Relaxed structures from a DFT study of Sn in place of Ti at the head-to-tail 90° domain wall on (101) in tetragonal PbTiO3

They can include metastable forms and reference structures, such as a clean host or a free molecule. Learned potentials proposed many of the starting structures, and made any amorphous part.

The defect with the wall at one place (O156Pb52SnTi51), relaxed in r2SCAN+rVV10:
260
Lattice="5.7218 7.7498 0 -5.7218 7.7498 0 2.3966 -0.0001 37.0891" pbc="T T T"
O 1.111 1.938 0.389
O -1.739 5.813 0.446
O 1.111 5.813 0.39
O 3.983 5.813 0.446
O -1.739 9.688 0.446
O 1.111 9.688 0.389
O 3.983 9.688 0.446
O 1.111 13.563 0.389
O -0.288 3.876 1.813
O -0.289 7.751 1.813
O 5.433 7.75 1.813
O -0.289 11.626 1.813
Ti -0.478 1.938 2.071
Ti -0.478 5.813 2.071
Ti -0.478 9.688 2.071
Ti -0.478 13.563 2.071
Pb 2.284 3.876 2.201
Pb -3.438 7.751 2.201
Pb 2.284 7.751 2.201
Pb 2.284 11.626 2.201
O 1.062 1.938 3.248
O 1.062 5.813 3.247
O 1.062 9.688 3.248
O 1.062 13.563 3.248
O -1.8 5.813 3.261
O 3.922 5.813 3.261
O -1.8 9.688 3.262
O 3.922 9.688 3.262
O 2.379 3.876 4.664
O -3.342 7.751 4.664
O 2.379 7.751 4.664
O 2.38 11.626 4.664
Ti -3.591 5.813 4.933
Ti 2.131 5.813 4.933
Ti -3.591 9.688 4.933
Ti 2.131 9.688 4.933
Pb -0.846 3.876 5.044
Pb -0.846 7.751 5.044
Pb 4.875 7.751 5.045
Pb -0.846 11.626 5.045
O 0.822 1.938 6.111
O -2.031 5.813 6.104
O 0.821 5.813 6.11
O 3.691 5.813 6.104
O -2.031 9.688 6.104
O 0.822 9.689 6.111
O 3.691 9.688 6.104
O 0.822 13.563 6.111
O -0.724 3.876 7.527
O -0.724 7.751 7.528
O 4.997 7.751 7.528
O -0.725 11.626 7.528
Ti -0.98 5.813 7.788
Ti 4.74 5.813 7.79
Ti -0.981 9.688 7.789
Ti 4.741 9.688 7.789
Pb 1.763 3.875 7.911
Pb -3.96 7.75 7.911
Pb 1.763 7.752 7.911
Pb 1.762 11.626 7.911
O 0.586 1.938 8.961
O -2.286 5.813 8.97
O 0.587 5.813 8.96
O 3.433 5.813 8.969
O -2.287 9.687 8.97
O 0.586 9.689 8.961
O 3.435 9.69 8.97
O 0.585 13.563 8.963
O 1.888 3.874 10.386
O -3.834 7.75 10.387
O 1.888 7.752 10.386
O 1.888 11.627 10.387
Ti 1.631 1.937 10.65
Ti 1.634 5.813 10.647
Ti 1.631 9.69 10.65
Ti 1.629 13.563 10.652
Pb -1.347 3.878 10.763
Pb -1.347 7.749 10.764
Pb 4.376 7.751 10.769
Pb -1.346 11.626 10.769
O 0.323 1.939 11.829
O -2.522 5.813 11.819
O 0.327 5.813 11.826
O 3.203 5.813 11.814
O -2.522 9.687 11.819
O 0.323 9.688 11.829
O 3.199 9.689 11.819
O 0.326 13.563 11.835
O -1.218 3.878 13.243
O -1.218 7.749 13.243
O 4.501 7.752 13.246
O -1.221 11.625 13.246
Ti -1.479 5.813 13.507
Ti 4.248 5.813 13.507
Ti -1.467 9.683 13.501
Ti 4.254 9.694 13.502
Pb 1.27 3.873 13.619
Pb -4.455 7.746 13.64
Pb 1.27 7.754 13.619
Pb 1.266 11.631 13.64
O 0.093 1.933 14.678
O -2.786 5.813 14.688
O 0.091 5.813 14.674
O 2.93 5.813 14.67
O -2.774 9.685 14.689
O 0.093 9.694 14.678
O 2.948 9.692 14.689
O 0.086 13.563 14.695
O 1.406 3.872 16.087
O -4.34 7.741 16.112
O 1.406 7.755 16.086
O 1.382 11.635 16.112
Ti 1.145 5.813 16.349
Ti 1.153 1.94 16.378
Pb 3.885 7.818 16.43
Ti 1.153 9.686 16.378
Pb -1.836 11.558 16.431
Ti 1.138 13.563 16.393
Pb -1.831 7.741 16.494
Pb 3.89 11.635 16.494
O -0.161 1.965 17.546
O -3.022 5.813 17.546
O -0.158 5.813 17.539
O 2.714 5.813 17.488
O -3.002 9.673 17.537
O -0.161 9.662 17.546
O 2.719 9.704 17.537
O -0.187 13.563 17.585
O 4.084 7.815 18.93
O -1.638 11.561 18.93
O -1.683 7.744 18.958
O 4.039 11.633 18.958
Sn 3.912 5.813 19.148
Ti -1.88 5.813 19.244
Ti -1.86 9.668 19.247
Ti 3.862 9.708 19.247
Pb 0.881 3.903 19.366
Pb 0.881 7.722 19.366
Pb 6.649 7.797 19.371
Pb 0.927 11.579 19.371
O 2.522 1.944 20.433
O -0.36 5.813 20.391
O 5.486 5.813 20.425
O -0.32 9.674 20.395
O 2.522 9.682 20.433
O 5.402 9.702 20.395
O 2.529 13.563 20.445
O 2.406 5.814 20.477
O 1.015 3.87 21.822
O 1.015 7.757 21.822
O 6.783 7.76 21.813
O 1.062 11.616 21.812
Ti 1.079 5.812 22.048
Ti 1.019 1.939 22.087
Ti 1.019 9.686 22.087
Ti 1.007 13.562 22.072
Pb 3.846 3.85 22.205
Pb -1.85 7.71 22.195
Pb 3.845 7.775 22.205
Pb 3.872 11.663 22.195
O 2.456 1.964 23.236
O -0.429 5.813 23.245
O 2.457 9.662 23.236
O 2.461 13.563 23.229
O 2.449 5.813 23.261
O 5.313 5.813 23.269
O -0.42 9.706 23.264
O 5.302 9.671 23.264
O 3.915 3.879 24.645
O 3.915 7.747 24.645
O -1.806 7.755 24.644
O 3.916 11.621 24.643
Ti -1.574 5.812 24.893
Ti 4.132 5.813 24.918
Ti -1.592 9.687 24.917
Ti 4.13 9.688 24.917
Pb 1.372 3.878 25.033
Pb 1.372 7.747 25.033
Pb 7.102 7.74 25.031
Pb 1.38 11.634 25.032
O 2.584 1.94 26.088
O -0.269 5.813 26.09
O 2.589 5.813 26.096
O 5.451 5.813 26.1
O -0.275 9.687 26.1
O 2.584 9.685 26.088
O 5.447 9.688 26.099
O 2.585 13.563 26.08
O 1.269 3.876 27.509
O 1.269 7.75 27.508
O 6.993 7.75 27.504
O 1.271 11.625 27.504
Ti 1.521 1.938 27.771
Ti 1.523 5.813 27.774
Ti 1.521 9.687 27.771
Ti 1.524 13.562 27.766
Pb 4.5 3.875 27.891
Pb -1.224 7.748 27.889
Pb 4.5 7.75 27.891
Pb 4.498 11.627 27.889
O -0.044 5.813 28.942
O 5.681 5.813 28.943
O -0.043 9.688 28.944
O 5.679 9.687 28.943
O 2.831 13.563 28.948
O 2.829 1.937 28.951
O 2.829 5.813 28.956
O 2.829 9.688 28.951
O 4.376 3.875 30.368
O -1.346 7.75 30.367
O 4.376 7.75 30.368
O 4.375 11.625 30.367
Ti -1.092 5.813 30.631
Ti 4.631 5.813 30.63
Ti -1.092 9.687 30.631
Ti 4.63 9.688 30.631
Pb 1.889 3.875 30.748
Pb 7.61 7.75 30.747
Pb 1.889 7.75 30.748
Pb 1.888 11.625 30.747
O 3.063 1.937 31.801
O 0.218 5.813 31.809
O 3.063 5.813 31.802
O 5.94 5.813 31.809
O 0.218 9.687 31.809
O 3.062 9.688 31.801
O 5.94 9.688 31.809
O 3.062 13.563 31.8
O 1.76 3.875 33.226
O 1.76 7.75 33.226
O 7.481 7.75 33.225
O 1.759 11.625 33.225
Ti 2.001 1.938 33.489
Ti 2.002 5.813 33.489
Ti 2.001 9.688 33.489
Ti 2.001 13.563 33.489
Pb 4.988 3.875 33.599
Pb -0.734 7.75 33.599
Pb 4.988 7.75 33.599
Pb 4.988 11.625 33.599
O 3.318 1.938 34.671
O 0.44 5.813 34.654
O 3.318 5.813 34.672
O 6.162 5.813 34.654
O 0.44 9.688 34.655
O 3.318 9.688 34.671
O 6.162 9.688 34.655
O 3.318 13.563 34.671
O 4.841 3.875 36.065
O -0.88 7.75 36.065
O 4.841 7.75 36.065
O 4.841 11.625 36.065
Ti -0.704 5.813 36.343
Ti 5.017 5.813 36.343
Ti -0.705 9.688 36.343
Ti 5.017 9.688 36.343
Pb 2.273 3.876 36.428
Pb 2.273 7.751 36.428
Pb 7.995 7.75 36.428
Pb 2.273 11.625 36.428

The defect with the wall at one place (O156Pb52SnTi51), relaxed in r2SCAN+rVV10:
260
Lattice="5.7218 7.7498 0 -5.7218 7.7498 0 2.1353 -0.0001 37.0891" pbc="T T T"
O 1.107 1.938 0.388
O -1.743 5.813 0.445
O 1.107 5.813 0.388
O 3.979 5.813 0.445
O -1.743 9.688 0.445
O 1.107 9.688 0.388
O 3.979 9.688 0.445
O 1.107 13.563 0.388
O -0.293 3.876 1.811
O -0.293 7.751 1.811
O 5.429 7.75 1.811
O -0.293 11.626 1.811
Ti -0.483 1.938 2.068
Ti -0.482 5.813 2.068
Ti -0.483 9.688 2.068
Ti -0.483 13.563 2.068
Pb 2.279 3.876 2.197
Pb -3.442 7.751 2.197
Pb 2.28 7.751 2.197
Pb 2.279 11.626 2.197
O 1.057 1.938 3.245
O 1.057 5.813 3.245
O 1.057 9.688 3.245
O 1.057 13.563 3.245
O -1.804 5.813 3.259
O 3.918 5.813 3.259
O -1.804 9.688 3.26
O 3.918 9.688 3.26
O 2.375 3.876 4.662
O -3.347 7.751 4.662
O 2.375 7.751 4.662
O 2.375 11.626 4.662
Ti -3.596 5.813 4.929
Ti 2.125 5.813 4.929
Ti -3.596 9.688 4.929
Ti 2.125 9.688 4.929
Pb -0.852 3.875 5.039
Pb -0.852 7.751 5.039
Pb 4.87 7.751 5.04
Pb -0.852 11.626 5.04
O 0.817 1.938 6.108
O -2.036 5.813 6.1
O 0.816 5.813 6.107
O 3.686 5.813 6.101
O -2.036 9.688 6.101
O 0.817 9.689 6.108
O 3.686 9.688 6.101
O 0.817 13.563 6.109
O -0.729 3.876 7.525
O -0.729 7.751 7.525
O 4.991 7.75 7.525
O -0.731 11.626 7.525
Ti -0.987 5.813 7.783
Ti 4.733 5.813 7.785
Ti -0.988 9.688 7.785
Ti 4.734 9.688 7.785
Pb 1.756 3.875 7.905
Pb -3.967 7.75 7.906
Pb 1.756 7.752 7.905
Pb 1.755 11.626 7.906
O 0.58 1.937 8.958
O -2.292 5.813 8.966
O 0.581 5.813 8.956
O 3.426 5.813 8.965
O -2.294 9.687 8.966
O 0.58 9.689 8.958
O 3.428 9.69 8.966
O 0.578 13.563 8.96
O 1.881 3.874 10.383
O -3.841 7.75 10.384
O 1.881 7.752 10.383
O 1.88 11.627 10.384
Ti 1.622 1.937 10.645
Ti 1.625 5.813 10.641
Ti 1.622 9.69 10.645
Ti 1.62 13.563 10.648
Pb -1.356 3.878 10.757
Pb -1.356 7.748 10.757
Pb 4.367 7.751 10.762
Pb -1.355 11.625 10.762
O 0.315 1.938 11.826
O -2.53 5.813 11.815
O 0.319 5.813 11.822
O 3.196 5.813 11.808
O -2.53 9.687 11.814
O 0.315 9.688 11.826
O 3.192 9.689 11.814
O 0.318 13.563 11.833
O -1.227 3.877 13.239
O -1.227 7.749 13.239
O 4.491 7.752 13.242
O -1.231 11.625 13.242
Ti -1.49 5.813 13.501
Ti 4.237 5.813 13.5
Ti -1.479 9.682 13.496
Ti 4.243 9.694 13.496
Pb 1.259 3.872 13.613
Pb -4.466 7.745 13.637
Pb 1.259 7.754 13.613
Pb 1.256 11.631 13.637
O 0.081 1.931 14.675
O -2.796 5.813 14.683
O 0.079 5.813 14.669
O 2.917 5.813 14.66
O -2.786 9.682 14.683
O 0.081 9.696 14.675
O 2.936 9.694 14.683
O 0.071 13.563 14.696
O 1.394 3.87 16.081
O -4.352 7.74 16.111
O 1.394 7.757 16.081
O 1.37 11.637 16.111
Ti 1.131 5.813 16.342
Ti 1.138 1.941 16.372
Pb 3.873 7.816 16.421
Ti 1.137 9.686 16.372
Pb -1.849 11.56 16.422
Ti 1.117 13.563 16.392
Pb -1.844 3.889 16.488
Pb -1.844 7.737 16.488
O -0.171 1.965 17.544
O -3.035 5.813 17.545
O -0.165 5.813 17.537
O 2.705 5.813 17.468
O -3.012 9.669 17.529
O -0.171 9.662 17.543
O 2.709 9.707 17.53
O -0.203 13.563 17.588
O 4.07 7.817 18.925
O -1.652 11.559 18.925
O -1.698 3.886 18.959
O -1.698 7.74 18.959
Sn 3.873 5.813 19.145
Ti -1.925 5.813 19.239
Ti -1.898 9.665 19.231
Ti 3.824 9.711 19.231
Pb 0.847 3.915 19.377
Pb 0.848 7.71 19.377
Pb 6.604 7.805 19.374
Pb 0.882 11.571 19.374
O 2.496 1.938 20.409
O -0.383 5.813 20.407
O 5.446 5.813 20.425
O -0.349 9.673 20.407
O 2.496 9.688 20.409
O 5.373 9.704 20.407
O 2.496 13.563 20.432
O 2.385 5.814 20.475
O 0.956 3.869 21.834
O 0.956 7.757 21.834
O 6.71 7.758 21.825
O 0.989 11.618 21.825
Ti 0.789 1.935 22.11
Ti 0.819 5.813 22.086
Ti 0.789 9.691 22.11
Ti 0.798 13.563 22.102
Pb 3.515 3.885 22.177
Pb -2.169 7.743 22.193
Pb 3.515 7.739 22.176
Pb 3.553 11.632 22.193
O 2.308 1.952 23.235
O 2.308 9.674 23.235
O 2.317 13.563 23.238
O -0.564 5.813 23.283
O 2.298 5.813 23.261
O 5.16 5.813 23.294
O -0.568 9.696 23.299
O 5.154 9.68 23.299
O 3.7 3.879 24.658
O 3.7 7.747 24.658
O -2.02 7.753 24.656
O 3.701 11.622 24.656
Ti -1.84 5.813 24.905
Ti 3.877 5.813 24.918
Ti -1.848 9.694 24.917
Ti 3.874 9.681 24.916
Pb 1.103 3.88 25.044
Pb 1.103 7.745 25.044
Pb 6.832 7.747 25.047
Pb 1.11 11.628 25.047
O 2.34 1.939 26.093
O -0.513 5.813 26.099
O 2.346 5.813 26.101
O 5.209 5.813 26.107
O -0.52 9.691 26.107
O 2.34 9.687 26.093
O 5.201 9.685 26.107
O 2.345 13.563 26.091
O 1.015 3.875 27.508
O 1.015 7.75 27.508
O 6.74 7.75 27.506
O 1.018 11.625 27.506
Ti 1.261 1.939 27.774
Ti 1.263 5.813 27.776
Ti 1.261 9.687 27.774
Ti 1.263 13.563 27.772
Pb 4.239 3.875 27.885
Pb -1.484 7.75 27.884
Pb 4.239 7.75 27.885
Pb 4.238 11.626 27.884
O -0.3 5.813 28.945
O 5.425 5.813 28.947
O -0.298 9.689 28.946
O 5.424 9.687 28.946
O 2.571 1.938 28.953
O 2.57 5.813 28.958
O 2.571 9.687 28.953
O 2.572 13.563 28.953
O 4.115 3.875 30.369
O -1.607 7.75 30.367
O 4.115 7.75 30.369
O 4.114 11.625 30.367
Ti -1.354 5.813 30.629
Ti 4.369 5.813 30.63
Ti -1.353 9.688 30.63
Ti 4.368 9.688 30.63
Pb 1.628 3.876 30.748
Pb 1.628 7.75 30.748
Pb 7.349 7.75 30.747
Pb 1.628 11.625 30.747
O 2.8 1.938 31.802
O -0.045 5.813 31.809
O 2.801 5.813 31.803
O 5.678 5.813 31.811
O -0.045 9.687 31.811
O 2.8 9.688 31.801
O 5.677 9.688 31.811
O 2.8 13.563 31.801
O 1.496 3.875 33.226
O 1.496 7.75 33.226
O 7.218 7.75 33.225
O 1.496 11.625 33.225
Ti 1.738 1.938 33.488
Ti 1.738 5.813 33.488
Ti 1.738 9.688 33.488
Ti 1.737 13.563 33.487
Pb 4.725 3.875 33.597
Pb -0.997 7.75 33.597
Pb 4.725 7.75 33.597
Pb 4.725 11.626 33.597
O 3.054 1.938 34.671
O 0.176 5.813 34.654
O 3.054 5.813 34.672
O 5.897 5.813 34.654
O 0.176 9.688 34.654
O 3.054 9.688 34.671
O 5.898 9.688 34.654
O 3.054 13.563 34.671
O 4.576 3.875 36.064
O -1.146 7.75 36.063
O 4.576 7.75 36.064
O 4.576 11.625 36.063
Ti -0.969 5.813 36.34
Ti 4.752 5.813 36.34
Ti -0.97 9.688 36.34
Ti 4.752 9.688 36.34
Pb 2.009 3.876 36.425
Pb 2.009 7.751 36.425
Pb 7.73 7.75 36.425
Pb 2.008 11.625 36.425

The defect with the wall at one place (O156Pb52SnTi51), relaxed in r2SCAN+rVV10:
260
Lattice="5.7218 7.7498 0 -5.7218 7.7498 0 2.8701 -0.0001 37.0891" pbc="T T T"
O 1.321 1.938 0.395
O 1.321 5.813 0.395
O 1.321 9.688 0.395
O 1.321 13.563 0.395
O -1.529 5.813 0.451
O 4.193 5.813 0.451
O -1.529 9.688 0.451
O 4.193 9.688 0.451
O -0.078 3.876 1.818
O -0.078 7.75 1.818
O 5.644 7.751 1.818
O -0.078 11.625 1.818
Ti -0.267 1.938 2.074
Ti -0.267 5.813 2.075
Ti -0.267 9.688 2.074
Ti -0.267 13.563 2.074
Pb 2.495 3.876 2.203
Pb -3.227 7.75 2.203
Pb 2.495 7.751 2.203
Pb 2.495 11.625 2.203
O 1.273 1.938 3.252
O -1.589 5.813 3.266
O 1.272 5.813 3.252
O 4.133 5.813 3.266
O -1.589 9.688 3.266
O 1.273 9.688 3.252
O 4.133 9.688 3.266
O 1.273 13.563 3.252
O 2.592 3.876 4.668
O -3.13 7.75 4.668
O 2.592 7.75 4.668
O 2.592 11.625 4.668
Ti -3.379 5.813 4.935
Ti 2.343 5.813 4.935
Ti -3.379 9.688 4.935
Ti 2.343 9.688 4.935
Pb -0.634 3.876 5.046
Pb -0.634 7.75 5.046
Pb 5.088 7.751 5.045
Pb -0.634 11.625 5.045
O 1.035 1.938 6.114
O -1.818 5.813 6.107
O 1.035 5.813 6.114
O 3.904 5.813 6.106
O -1.818 9.688 6.106
O 1.035 9.688 6.114
O 3.904 9.688 6.106
O 1.034 13.563 6.114
O -0.51 3.876 7.53
O -0.51 7.75 7.53
O 5.211 7.751 7.53
O -0.511 11.625 7.53
Ti -0.767 1.938 7.79
Ti -0.767 5.813 7.79
Ti -0.767 9.688 7.79
Ti -0.766 13.563 7.789
Pb 1.977 3.876 7.912
Pb 1.976 7.75 7.912
Pb -3.746 7.751 7.911
Pb 1.976 11.625 7.911
O 0.8 1.938 8.963
O -2.072 5.813 8.973
O 0.8 5.813 8.964
O 3.649 5.813 8.971
O -2.074 9.687 8.971
O 0.8 9.688 8.963
O 3.648 9.689 8.971
O 0.801 13.563 8.962
O 2.104 3.875 10.388
O -3.619 7.751 10.387
O 2.104 7.751 10.388
O 2.102 11.625 10.387
Ti 1.846 1.939 10.649
Ti 1.846 9.687 10.649
Ti 1.846 13.563 10.649
Ti 1.848 5.813 10.652
Pb -1.133 3.879 10.763
Pb -1.133 7.748 10.763
Pb 4.59 7.748 10.765
Pb -1.132 11.628 10.765
O 0.539 1.942 11.831
O -2.307 5.813 11.822
O 0.543 5.813 11.835
O 3.419 5.813 11.815
O -2.305 9.685 11.816
O 0.539 9.684 11.831
O 3.417 9.691 11.816
O 0.538 13.563 11.826
O -1.004 3.88 13.244
O -1.004 7.746 13.244
O 4.719 7.753 13.243
O -1.003 11.623 13.243
Ti -1.261 5.813 13.51
Ti 4.472 5.813 13.508
Ti -1.248 9.683 13.497
Ti 4.474 9.693 13.497
Pb 1.484 3.875 13.625
Pb -4.239 7.753 13.624
Pb 1.484 7.751 13.625
Pb 1.483 11.623 13.625
O 0.308 1.941 14.68
O -2.579 5.813 14.686
O 0.305 5.813 14.694
O 3.154 5.813 14.679
O -2.561 9.694 14.681
O 0.308 9.685 14.68
O 3.161 9.682 14.681
O 0.314 13.563 14.67
O 1.632 3.877 16.095
O -4.115 7.748 16.088
O 1.632 7.749 16.095
O 1.607 11.628 16.088
Ti 1.395 1.934 16.383
Ti 1.393 5.813 16.365
Pb 4.125 7.825 16.409
Ti 1.395 9.693 16.383
Pb -1.596 11.55 16.41
Ti 1.42 13.563 16.359
Pb -1.581 3.875 16.474
Pb -1.581 7.75 16.474
O -2.779 5.813 17.512
O 2.962 5.813 17.507
O -2.777 9.666 17.506
O 2.944 9.71 17.506
O 0.065 1.964 17.563
O 0.082 5.813 17.569
O 0.065 9.662 17.563
O 0.083 13.563 17.558
O -1.418 7.74 18.928
O 4.306 7.824 18.907
O -1.416 11.552 18.907
O 4.303 11.636 18.928
Sn 4.326 5.813 19.097
Ti -1.402 5.813 19.211
Ti -1.404 9.67 19.221
Ti 4.318 9.706 19.221
Pb 1.425 3.864 19.355
Pb 7.192 7.739 19.365
Pb 1.426 7.761 19.355
Pb 1.47 11.637 19.365
O 2.861 1.928 20.402
O -0.007 5.813 20.381
O 2.772 5.813 20.407
O 5.839 5.813 20.424
O 0.01 9.669 20.378
O 2.861 9.698 20.402
O 5.732 9.707 20.377
O 2.88 13.563 20.398
O 1.471 3.87 21.806
O 1.471 7.756 21.806
O 7.224 7.76 21.806
O 1.502 11.616 21.806
Ti 1.72 1.946 22.073
Ti 1.729 5.813 22.053
Ti 1.72 9.68 22.073
Ti 1.7 13.563 22.056
Pb -1.043 3.887 22.19
Pb -1.043 7.74 22.19
Pb 4.701 7.744 22.185
Pb -1.02 11.633 22.185
O 0.152 5.813 23.237
O 3.032 5.813 23.248
O 0.161 9.699 23.239
O 5.883 9.677 23.239
O 3.024 13.563 23.24
O 3.031 1.952 23.255
O 5.893 5.813 23.252
O 3.031 9.674 23.255
O 4.572 3.88 24.658
O 4.572 7.747 24.658
O -1.152 7.753 24.659
O 4.57 11.623 24.659
Ti -0.894 5.813 24.917
Ti 4.824 5.813 24.931
Ti -0.898 9.69 24.922
Ti 4.824 9.686 24.922
Pb 2.08 3.877 25.04
Pb -3.641 7.747 25.04
Pb 2.08 7.749 25.04
Pb 2.081 11.629 25.04
O 3.26 1.942 26.095
O 0.409 5.813 26.102
O 3.259 5.813 26.098
O 6.132 5.813 26.111
O 0.409 9.688 26.103
O 3.26 9.684 26.095
O 6.131 9.688 26.103
O 3.257 13.563 26.091
O 1.953 3.876 27.52
O 1.953 7.75 27.52
O 7.677 7.751 27.519
O 1.955 11.625 27.519
Ti 2.211 1.939 27.779
Ti 2.21 5.813 27.783
Ti 2.211 9.687 27.779
Ti 2.21 13.563 27.779
Pb -0.534 3.876 27.898
Pb -0.534 7.75 27.898
Pb 5.189 7.752 27.901
Pb -0.533 11.624 27.901
O 3.516 1.939 28.962
O 0.641 5.813 28.951
O 3.516 5.813 28.964
O 6.365 5.813 28.953
O 0.642 9.688 28.951
O 3.516 9.687 28.962
O 6.364 9.688 28.951
O 3.517 13.563 28.96
O 5.061 3.875 30.377
O -0.661 7.75 30.376
O 5.061 7.751 30.377
O 5.061 11.625 30.376
Ti -0.406 5.813 30.638
Ti 5.316 5.813 30.639
Ti -0.406 9.688 30.638
Ti 5.316 9.688 30.638
Pb 2.575 3.875 30.755
Pb -3.147 7.75 30.753
Pb 2.575 7.751 30.755
Pb 2.575 11.625 30.754
O 3.748 1.938 31.809
O 0.903 5.813 31.817
O 3.748 5.813 31.81
O 6.626 5.813 31.818
O 0.904 9.688 31.817
O 3.748 9.688 31.809
O 6.626 9.688 31.817
O 3.747 13.563 31.808
O 2.444 3.875 33.233
O 2.444 7.75 33.233
O 8.166 7.75 33.233
O 2.444 11.625 33.233
Ti 2.686 1.938 33.495
Ti 2.686 5.813 33.495
Ti 2.686 9.688 33.495
Ti 2.685 13.563 33.495
Pb -0.049 3.876 33.605
Pb -0.049 7.75 33.605
Pb 5.672 7.75 33.605
Pb -0.049 11.625 33.605
O 4.002 1.938 34.678
O 1.124 5.813 34.661
O 4.002 5.813 34.679
O 6.845 5.813 34.661
O 1.124 9.688 34.661
O 4.002 9.688 34.678
O 6.845 9.688 34.661
O 4.002 13.563 34.678
O 5.525 3.875 36.071
O -0.197 7.75 36.071
O 5.524 7.75 36.071
O 5.525 11.625 36.071
Ti -0.021 5.813 36.348
Ti 5.7 5.813 36.348
Ti -0.021 9.688 36.348
Ti 5.7 9.688 36.348
Pb 2.956 3.876 36.432
Pb -2.766 7.75 36.432
Pb 2.956 7.75 36.432
Pb 2.956 11.625 36.432
